Relaxed surfaces of NY2Br2 (P-3m1)

Miller indices refer to the conventional cell with roughly a = 3.8 Å, c = 9.9 Å. A slab's termination, or an adsorbate's site, needn't be the most stable one. Unless it was free, the lattice is the bulk crystal's, which may come from another functional.

A (0001) slab (4 Br, 2 N and 4 Y atoms), relaxed in r2SCAN:
10
Lattice="3.6624 0 0 -1.8312 3.1717 0 0 0 31.6903" pbc="T T F"
Br 0 2.114 7.65
Y 1.831 1.057 9.589
N 0 0 10.873
Y 0 2.114 12.157
Br 1.831 1.057 14.096
Br 0 2.114 17.594
Y 1.831 1.057 19.533
N 0 0 20.817
Y 0 2.114 22.101
Br 1.831 1.057 24.04
